Relaxed crystal structures

La2Os2I (R-3m), relaxed in r2SCAN+rVV10:
{"group": "R-3m", "cell": {"a": 4.29, "c": 26.803}, "sites": [["La", "6c", 0, 0, 0.4264], ["Os", "6c", 0, 0, 0.1661], ["I", "3a", 0, 0, 0]]}

La2Ru2I (R-3m), relaxed in r2SCAN+rVV10:
{"group": "R-3m", "cell": {"a": 4.315, "c": 26.53}, "sites": [["La", "6c", 0, 0, 0.429], ["Ru", "6c", 0, 0, 0.1703], ["I", "3a", 0, 0, 0]]}

La2Os2I (C2/m), relaxed in r2SCAN+rVV10:
{"group": "C2/m", "cell": {"a": 7.431, "b": 4.324, "c": 9.266, "beta": 105.26}, "sites": [["La", "4i", 0.4339, 0, 0.2803], ["Os", "4i", 0.1809, 0, 0.5055], ["I", "2a", 0, 0, 0]]}

La2Ir2I (R-3m), relaxed in r2SCAN+rVV10:
{"group": "R-3m", "cell": {"a": 4.336, "c": 26.115}, "sites": [["La", "6c", 0, 0, 0.4282], ["Ir", "6c", 0, 0, 0.1675], ["I", "3a", 0, 0, 0]]}

La2Os2I (P-6m2), relaxed in r2SCAN+rVV10:
{"group": "P-6m2", "cell": {"a": 4.292, "c": 8.991}, "sites": [["La", "2g", 0, 0, 0.2815], ["Os", "1d", "1/3", "2/3", 0.5], ["Os", "1f", "2/3", "1/3", 0.5], ["I", "1c", "1/3", "2/3", 0]]}

LaOsI (R-3m), relaxed in r2SCAN+rVV10:
{"group": "R-3m", "cell": {"a": 4.265, "c": 36.232}, "sites": [["La", "6c", 0, 0, 0.4419], ["Os", "6c", 0, 0, 0.1634], ["I", "6c", 0, 0, 0.2859]]}
